Relaxed structures: amorphous La81Al19 oxide

A learned potential made each cell by melting and quenching, and DFT then relaxed it at 0 K.

A cell of the glass, with its volume free (Al8La32O60), relaxed in r2SCAN+rVV10:
100
Lattice="11.6976 0 0 0 11.6976 0 0 0 11.6976" pbc="T T T"
La 6.469 1.709 0.045
O 3.647 5.362 0.281
O 6.661 7.604 0.51
O 3.732 9.068 0.482
La 9.847 10.894 0.526
La 6.071 5.363 0.587
O 10.85 3.064 0.818
O 2.598 0.034 1.041
O 8.636 1.253 1.119
O 5.654 11.386 1.07
La 1.52 9.555 1.414
O 7.982 9.781 1.366
La 9.078 7.372 1.478
O 1.823 3.102 1.814
La 5.566 9.025 1.85
O 10.78 9.121 1.817
O 10.578 5.64 1.872
O 6.001 3.065 1.967
Al 0.173 2.701 2.194
O 7.751 5.533 2.233
O 0.154 0.926 2.313
La 8.867 3.54 2.562
La 2.998 5.147 2.575
O 5.006 6.499 2.881
La 7.397 11.619 2.985
La 2.616 1.068 3.126
O 3.023 9.063 3.292
Al 5.327 2.696 3.536
Al 10.426 9.23 3.546
O 11.135 3.28 3.65
O 1.529 6.63 3.749
O 5.124 0.976 3.881
O 3.712 3.328 3.944
O 9.403 10.623 3.881
O 8.522 1.685 4.116
O 9.58 7.759 4.06
La 11.032 5.651 4.228
Al 1.698 8.314 4.213
O 0.331 9.378 4.216
O 6.263 10.014 4.342
La 6.929 5.74 4.406
La 10.807 0.805 4.652
O 6.245 3.504 4.768
O 8.928 4.652 4.848
La 4.525 8.029 4.869
O 1.538 0.346 5.033
O 6.77 7.558 5.672
O 2.293 8.421 5.847
La 5.073 11.438 5.914
O 4.197 6.021 6.019
La 8.219 9.38 5.964
La 8.095 2.812 6.142
La 4.446 3.745 6.417
O 10.411 10.854 6.495
O 0.056 5.3 6.567
O 10.286 2.056 6.711
La 0.947 10.272 6.655
O 4.794 9.188 6.869
O 5.59 1.695 7.142
O 6.676 4.713 7.229
O 7.238 11.266 7.167
La 1.869 6.676 7.364
O 11.462 8.302 7.513
O 2.672 2.702 7.745
La 5.823 6.867 7.821
La 10.085 6.536 7.892
O 3.363 11.261 7.881
La 0.132 3.293 7.959
O 8.153 8.016 7.987
Al 6.624 0.831 8.308
Al 3.845 9.563 8.271
La 9.83 0.274 8.433
O 0.757 0.666 8.445
Al 2.496 1.047 8.412
O 7.993 1.907 8.569
O 3.645 5.749 8.8
O 2.335 8.779 8.754
O 10.035 4.498 9.065
O 0.512 6.362 9.28
La 7.661 4.191 9.371
O 4.932 9.034 9.574
O 6.07 0.29 9.86
O 6.717 6.237 9.893
La 11.613 8.711 9.952
O 9.446 10.121 10.044
O 3.028 1.292 10.097
La 3.358 3.79 10.083
O 1.007 3.49 10.232
La 7.608 8.597 10.184
O 10.305 1.214 10.576
O 5.63 3.505 10.587
La 3.28 7.373 10.666
O 9.748 7.254 10.791
La 4.183 11.064 11.002
La 11.368 5.298 11.182
La 0.98 1.229 11.318
O 0.413 10.6 11.298
O 8.317 3.542 11.576
Al 9.545 2.302 11.658
O 1.215 7.686 11.663

A cell of the glass, with its volume free (Al8La32O60), relaxed in r2SCAN+rVV10:
100
Lattice="11.734 0 0 0 11.734 0 0 0 11.734" pbc="T T T"
O 10.271 9.287 0.069
O 0.756 2.829 0.318
O 10.26 6.357 0.352
O 7.755 5.642 0.509
O 9.388 0.735 0.641
O 4.585 4.648 0.601
La 11.23 11.184 0.778
La 3.378 7.574 0.859
O 4.316 9.782 0.899
La 5.516 2.356 1.093
O 7.128 8.978 1.094
O 6.769 0.341 1.301
O 1.058 7.392 1.271
La 11.652 4.859 1.52
La 9.082 8.064 1.672
O 1.686 11.632 1.702
Al 8.053 4.835 2.011
O 9.502 3.843 2.137
O 2.286 4.656 2.474
O 6.761 3.776 2.597
La 5.9 10.186 2.59
La 8.653 1.629 2.735
La 1.819 2.221 2.66
O 4.48 7.216 2.767
O 11.281 9.217 2.753
O 4.13 2.056 2.871
Al 0.531 7.727 2.905
La 4.517 4.876 3.09
O 10.608 0.181 3.216
O 8.389 6.14 3.186
O 11.421 6.308 3.482
O 0.148 3.44 3.692
O 8.685 9.728 3.69
Al 10.324 10.269 3.816
La 1.659 10.595 3.777
O 1.771 8.124 4.093
O 3.904 10.541 4.14
O 6.78 0.672 4.44
La 9.946 4.741 4.686
O 6.103 8.922 4.704
O 1.823 0.937 4.818
O 9.32 2.524 4.76
La 1.551 4.981 4.949
La 7.106 6.885 4.902
La 4.456 1.037 5.023
La 3.913 8.256 5.053
O 3.266 3.536 5.197
O 4.922 6.104 5.188
O 11.294 10.284 5.293
La 11.158 1.247 5.464
La 7.558 10.424 5.835
O 7.797 4.79 6.093
La 7.603 2.308 6.264
O 0.324 3.553 6.435
O 8.407 8.188 6.53
O 9.088 0.366 6.619
O 10.582 6.056 6.567
La 10.834 8.38 6.703
O 5.303 2.314 6.896
La 4.733 4.626 7.033
O 5.75 11.219 7.059
La 2.055 2.239 7.329
O 2.506 5.526 7.301
O 3.453 9.252 7.355
O 0.235 0.742 7.595
O 3.187 0.277 7.921
Al 4.353 10.652 7.924
La 8.3 6.28 7.987
O 5.903 6.227 8.209
O 0.828 7.802 8.17
La 0.274 5.216 8.314
La 1.208 10.509 8.449
O 10.712 9.869 8.524
O 7.86 2.112 8.553
La 9.714 0.178 8.823
La 3.091 7.385 8.846
La 5.542 1.431 9.143
O 4.569 3.756 9.346
O 1.185 3.066 9.355
O 10.245 6.303 9.484
O 4.783 10.682 9.643
O 8.293 4.625 9.89
O 10.205 2.4 10.033
Al 8.524 2.918 9.972
O 7.836 7.293 10.215
O 7.713 11.284 10.217
O 1.805 5.988 10.371
O 1.943 9.332 10.426
O 0.455 0.367 10.464
Al 0.162 2.136 10.496
La 5.993 5.496 10.556
O 4.701 7.446 10.658
La 11.695 7.854 10.688
La 6.462 9.194 10.672
La 2.813 3.886 10.944
Al 8.984 6.024 10.877
O 7.344 2.21 11.133
O 4.03 1.626 11.164
La 3.057 11.216 11.417
Al 7.834 0.533 11.638

A cell of the glass, with its volume free (Al8La32O60), relaxed in r2SCAN+rVV10:
100
Lattice="11.7416 0 0 0 11.7416 0 0 0 11.7416" pbc="T T T"
La 6.012 0.625 0.042
O 5.552 5.234 0.018
O 10.662 7.229 0.076
La 1.629 1.138 0.159
La 9.674 11.373 0.21
Al 6.51 6.721 0.289
O 8.155 9.585 0.374
La 0.298 5.467 0.715
La 3.928 9.068 1.176
O 8.713 4.486 1.447
O 1.725 7.401 1.374
O 8.053 0.719 1.557
O 5.363 2.153 1.592
O 10.869 9.863 1.606
O 11.595 1.105 1.836
O 2.55 2.667 1.805
O 2.297 10.895 1.756
La 4.468 4.189 1.87
O 7.246 6.699 1.876
O 5.29 10.937 1.885
La 9.232 8.077 1.95
La 9.747 2.505 2.12
O 11.485 4.292 2.622
O 4.252 7.319 2.694
Al 7.988 5.105 2.934
La 3.899 0.858 3.018
O 6.294 4.671 3.249
La 0.458 11.087 3.161
La 7.276 11.152 3.242
O 11.21 7.447 3.539
La 2.093 7.313 3.678
O 7.615 8.965 3.686
La 1.396 3.162 3.805
O 8.695 3.647 4.019
La 6.033 7.075 4.06
O 8.586 6.32 4.153
O 3.951 3.367 4.326
O 9.257 0.993 4.419
O 5.682 0.618 4.535
O 1.871 0.844 4.461
O 10.176 10.065 4.655
O 1.508 5.393 4.839
Al 11.253 8.669 4.783
O 1.173 9.202 4.849
La 10.737 5.504 4.948
La 6.293 3.075 5.047
Al 9.549 2.572 5.167
O 11.22 3.01 5.242
Al 9.643 11.483 5.596
O 3.687 7.269 5.709
O 5.87 5.247 5.961
La 8.427 8.612 5.988
O 6.098 8.671 6.046
La 3.459 4.989 6.333
O 10.855 7.864 6.27
O 8.144 10.987 6.409
O 8.642 2.945 6.608
La 5.448 11.289 6.649
O 10.832 0.217 6.742
La 1.424 1.022 6.762
Al 4.638 8.202 6.882
O 6.071 1.832 7.226
O 3.678 9.597 7.206
La 1.435 8.358 7.274
O 2.307 3.17 7.486
O 10.681 5.104 7.49
O 3.576 0.631 7.613
Al 9.559 3.817 7.847
La 6.641 5.865 8.008
O 1.324 10.689 8.016
O 2.24 6.36 8.117
O 8.289 7.914 8.233
La 7.976 1.183 8.459
O 5.155 7.616 8.473
O 4.703 4.743 8.648
O 10.169 2.434 8.741
La 10.89 10.591 8.706
La 4.457 2.401 8.867
La 0.999 4.496 8.862
O 8.339 4.544 8.877
O 5.847 10.974 9.13
O 11.577 8.406 9.243
La 3.351 10.673 9.311
La 9.903 6.705 9.554
O 8.791 11.103 9.719
La 7.135 9.159 9.967
O 6.632 2.187 10.14
La 3.76 6.538 10.144
O 0.699 2.495 10.347
Al 10.73 2.82 10.357
O 10.732 4.603 10.516
O 7.725 6.588 10.732
O 2.854 8.856 10.741
O 3.777 0.846 10.752
O 1.995 5.247 10.846
O 0.101 11.137 10.785
La 7.763 4.066 11.13
O 9.557 2.199 11.464
O 5.495 8.057 11.508
La 0.599 8.9 11.613

A cell of the glass, with its volume free (Al8La32O60), relaxed in r2SCAN+rVV10:
100
Lattice="11.6479 0 0 0 11.6479 0 0 0 11.6479" pbc="T T T"
O 8.699 0.51 0.075
O 7.037 2.636 0.099
Al 9.611 10.694 0.195
Al 0.452 11.053 0.173
O 4.404 5.264 0.351
O 1.632 9.772 0.448
Al 8.726 2.229 0.504
O 5.814 9.239 0.595
O 8.553 9.38 0.555
O 1.072 3.628 1.164
La 5.923 6.816 1.313
O 10.89 10.71 1.429
La 5.252 3.294 1.588
O 10.292 5.277 1.562
La 3.252 0.412 1.695
O 5.621 0.375 1.844
La 2.333 5.816 1.84
La 10.024 7.781 1.859
O 3.503 7.913 1.899
O 9.587 2.302 1.992
O 7.511 5.338 2.076
La 7.096 10.054 2.501
O 0.484 7.474 2.706
Al 9.114 5.111 2.816
O 1.185 0.552 3.059
O 4.566 5.14 3.121
La 1.781 9.266 3.076
O 3.786 2.119 3.222
La 0.308 2.811 3.251
O 6.912 2.754 3.276
O 6.572 7.861 3.443
O 9.192 9.374 3.415
Al 8.638 2.205 3.455
O 3.701 10.569 3.727
O 8.097 0.425 3.766
O 1.36 4.862 3.768
La 10.648 11.225 3.798
O 9.492 6.534 3.86
O 9.011 3.922 4.096
La 5.6 1.14 4.348
La 6.621 5.094 4.494
O 10.11 1.713 4.591
La 4.67 8.462 4.667
O 2.311 7.825 4.884
La 0.138 6.368 5.021
La 3.301 4.402 5.131
O 6.74 10.236 5.168
O 0.68 10.426 5.294
La 2.428 0.445 5.372
O 1.58 2.618 5.407
La 8.503 8.226 5.434
Al 8.08 11.41 5.425
O 5.445 3.356 5.532
O 4.932 6.312 5.819
O 9.467 10.53 5.978
O 4.533 0.565 6.436
La 9.101 3.005 6.381
O 7.475 0.942 6.555
O 7.955 5.69 6.556
O 10.297 7.379 6.697
O 1.853 5.459 6.79
O 10.656 4.632 6.858
O 4.521 8.906 6.99
La 2.492 7.701 7.271
Al 9.539 5.929 7.412
La 11.413 10.749 7.412
O 1.544 0.545 7.643
La 0.893 3.119 7.585
La 6.054 10.595 7.566
O 10.517 1.577 7.718
La 5.578 2.597 7.695
O 7.387 8.444 7.701
La 5.818 6.782 7.909
O 3.289 2.946 8.307
O 0.98 9.026 8.405
O 7.864 2.97 8.467
O 5.543 4.667 8.978
O 9.288 5.868 9.15
O 5.407 0.749 9.172
La 8.949 1.128 9.253
O 3.679 7.189 9.284
La 3.059 0.864 9.402
O 7.711 10.676 9.493
La 8.431 8.296 9.908
La 3.368 4.863 9.951
O 1.149 3.411 10.055
La 7.542 4.549 10.188
La 0.664 8.22 10.477
O 10.866 10.613 10.532
O 6.862 6.863 10.603
O 9.548 3.05 10.83
O 3.93 10.991 11.029
La 11.064 4.891 11.12
O 1.539 6.211 11.21
O 10.403 7.413 11.15
La 6.23 11.626 11.204
La 3.843 8.762 11.332
O 1.248 0.898 11.53
Al 1.657 2.612 11.544
O 3.431 2.407 11.589
